Relaxed surfaces of CoNiFe2 (Pmmm)

Miller indices refer to the conventional cell with roughly a = 3.0 Å, b = 2.7 Å, c = 5.5 Å. A slab's termination, or an adsorbate's site, needn't be the most stable one. Unless it was free, the lattice is the bulk crystal's, which may come from another functional.

A (110) slab (6 Co, 12 Fe and 6 Ni atoms, net moment 51.4 μB), relaxed in r2SCAN:
24
Lattice="4.0901 0 0 0 5.5048 0 0 0 24.3141" pbc="T T F"
Fe 0.305 1.332 6.966
Fe 0.305 4.173 6.966
Co 2.351 0 7.236
Ni 2.351 2.752 7.209
Ni 0.305 2.752 8.925
Co 0.306 0 9.074
Fe 2.35 1.384 9.141
Fe 2.35 4.121 9.141
Fe 0.306 1.384 11.069
Fe 0.306 4.121 11.069
Co 2.352 0 11.177
Ni 2.353 2.752 11.273
Ni 0.306 2.752 13.041
Co 0.307 0 13.137
Fe 2.352 1.384 13.245
Fe 2.352 4.121 13.245
Co 2.353 0 15.24
Fe 0.308 1.384 15.173
Fe 0.308 4.121 15.173
Ni 2.353 2.752 15.389
Co 0.308 0 17.078
Ni 0.308 2.752 17.105
Fe 2.353 1.332 17.348
Fe 2.353 4.173 17.348

A (102) slab (6 Co, 12 Fe and 6 Ni atoms, net moment 52.1 μB), relaxed in r2SCAN:
24
Lattice="2.7438 0 0 0 8.1919 0 0 0 24.3436" pbc="T T F"
Fe 1.372 1.874 6.941
Fe 1.372 5.93 7.087
Co 0 3.894 7.229
Ni 0 8.004 7.232
Ni 0 1.822 8.995
Fe 1.372 3.926 9.123
Co 0 5.986 9.147
Fe 1.372 8.003 9.161
Fe 1.372 2.04 11.101
Co 0 0.01 11.187
Ni 0 4.1 11.152
Fe 1.372 6.152 11.171
Fe 1.372 0.206 13.242
Co 0 2.237 13.156
Fe 1.372 4.286 13.172
Ni 0 6.339 13.191
Fe 1.372 2.436 15.183
Co 0 4.452 15.196
Fe 1.372 6.512 15.22
Ni 0 0.425 15.348
Ni 0 2.434 17.111
Co 0 6.544 17.115
Fe 1.372 4.508 17.257
Fe 1.372 0.372 17.402

A (103) slab (16 Co, 32 Fe and 16 Ni atoms, net moment 139.8 μB), relaxed in r2SCAN:
64
Lattice="2.7438 0 0 0 21.2707 0 0 0 26.7001" pbc="T T F"
Ni 0 1.535 7.254
Fe 1.372 10.185 7.52
Fe 1.372 20.825 7.531
Co 0 8.256 8.024
Co 0 18.877 8.044
Fe 1.372 6.224 8.082
Fe 1.372 16.858 8.098
Ni 0 4.209 8.681
Ni 0 14.869 8.72
Fe 1.372 12.793 8.884
Fe 1.372 2.176 9.043
Co 0 10.774 9.381
Co 0 0.118 9.503
Fe 1.372 8.703 9.886
Fe 1.372 19.334 9.889
Ni 0 6.578 10.102
Ni 0 17.203 10.124
Fe 1.372 4.636 10.592
Fe 1.372 15.252 10.623
Co 0 13.246 10.923
Co 0 2.637 11.022
Fe 1.372 11.288 11.301
Fe 1.372 0.637 11.47
Ni 0 9.344 11.837
Ni 0 19.881 11.842
Fe 1.372 7.241 12.126
Fe 1.372 17.826 12.148
Co 0 5.232 12.56
Co 0 15.821 12.571
Fe 1.372 3.247 12.922
Fe 1.372 13.765 12.913
Ni 0 11.675 13.253
Ni 0 1.302 13.447
Fe 1.372 9.729 13.778
Fe 1.372 20.483 13.787
Co 0 7.745 14.14
Co 0 18.426 14.129
Fe 1.372 5.736 14.574
Fe 1.372 16.421 14.553
Ni 0 3.633 14.863
Ni 0 14.367 14.858
Fe 1.372 12.34 15.23
Fe 1.372 1.689 15.399
Co 0 10.34 15.678
Co 0 21.002 15.777
Fe 1.372 8.341 16.108
Fe 1.372 18.995 16.077
Ni 0 6.399 16.599
Ni 0 17.045 16.576
Fe 1.372 4.274 16.815
Fe 1.372 14.914 16.811
Co 0 12.859 17.197
Co 0 2.202 17.319
Fe 1.372 10.801 17.657
Fe 1.372 0.184 17.817
Ni 0 8.768 18.019
Ni 0 19.379 17.98
Fe 1.372 6.753 18.618
Fe 1.372 17.39 18.602
Co 0 4.721 18.676
Co 0 15.371 18.656
Fe 1.372 2.792 19.181
Fe 1.372 13.422 19.17
Ni 0 11.442 19.447

A (001) slab (3 Co, 6 Fe and 3 Ni atoms, net moment 26.2 μB), relaxed in r2SCAN with the first 4 atoms held:
12
Lattice="2.7438 0 0 0 3.0333 0 0 0 29.2701" pbc="T T F"
Ni 0 0 12.575
Fe 1.372 1.517 13.959
Co 0 0 15.327
Fe 1.372 1.517 16.695
Ni 0 0 7.194
Fe 1.372 1.517 8.406
Co 0 0 9.836
Fe 1.372 1.517 11.184
Ni 0 0 18.074
Fe 1.372 1.517 19.446
Co 0 0 20.817
Fe 1.372 1.517 22.103
